Relaxed structures from a DFT study of gaseous Ga(allyl)Me2; name: (allyl)dimethylgallium

They can include metastable forms and fragments. An ion may have rearranged or come apart. Learned potentials proposed many of the starting structures.

The neutral form of Ga(allyl)Me2 (5 C, 1 Ga and 11 H atoms, singlet), relaxed in ωB97X-D3(BJ):
17
pbc="F F F"
Ga -0.787 -0.093 0.03
C 0.404 0.051 1.621
C 1.521 0.639 0.818
C 2.296 -0.035 -0.053
H 0.069 0.715 2.428
H 0.647 -0.944 2.019
H 1.635 1.73 0.862
H 2.23 -1.125 -0.15
H 3.047 0.476 -0.661
C -1.663 1.528 -0.663
H -2.727 1.529 -0.371
H -1.209 2.446 -0.262
H -1.629 1.57 -1.763
C -0.926 -1.853 -0.841
H -0.074 -2.503 -0.587
H -0.993 -1.771 -1.936
H -1.842 -2.36 -0.492

The cation of Ga(allyl)Me2 (5 C, 1 Ga and 11 H atoms, charge +1, doublet), relaxed in ωB97X-D3(BJ):
17
pbc="F F F"
Ga -0.739 -0.131 -0.381
C 0.763 0.029 1.769
C 1.274 0.752 0.685
C 1.878 0.169 -0.436
H 0.291 0.545 2.611
H 0.913 -1.052 1.852
H 1.156 1.842 0.694
H 2.081 -0.907 -0.477
H 2.254 0.79 -1.254
C -1.563 1.577 -0.714
H -2.533 1.442 -1.213
H -1.724 2.113 0.234
H -0.916 2.193 -1.356
C -0.763 -2.054 -0.481
H 0.162 -2.518 -0.115
H -0.923 -2.358 -1.528
H -1.61 -2.433 0.112

The anion of Ga(allyl)Me2 (5 C, 1 Ga and 11 H atoms, charge -1, doublet), relaxed in ωB97X-D3(BJ):
17
pbc="F F F"
Ga -1.329 -0.169 0.379
C 0.347 0.008 1.593
C 1.434 0.492 0.725
C 2.403 -0.231 0.123
H 0.102 0.727 2.391
H 0.562 -0.979 2.033
H 1.398 1.566 0.484
H 2.495 -1.311 0.292
H 3.107 0.229 -0.579
C -1.612 1.587 -0.61
H -2.558 1.583 -1.179
H -1.639 2.449 0.081
H -0.787 1.752 -1.329
C -1.031 -1.706 -0.909
H -0.087 -1.54 -1.464
H -1.852 -1.782 -1.644
H -0.952 -2.675 -0.387
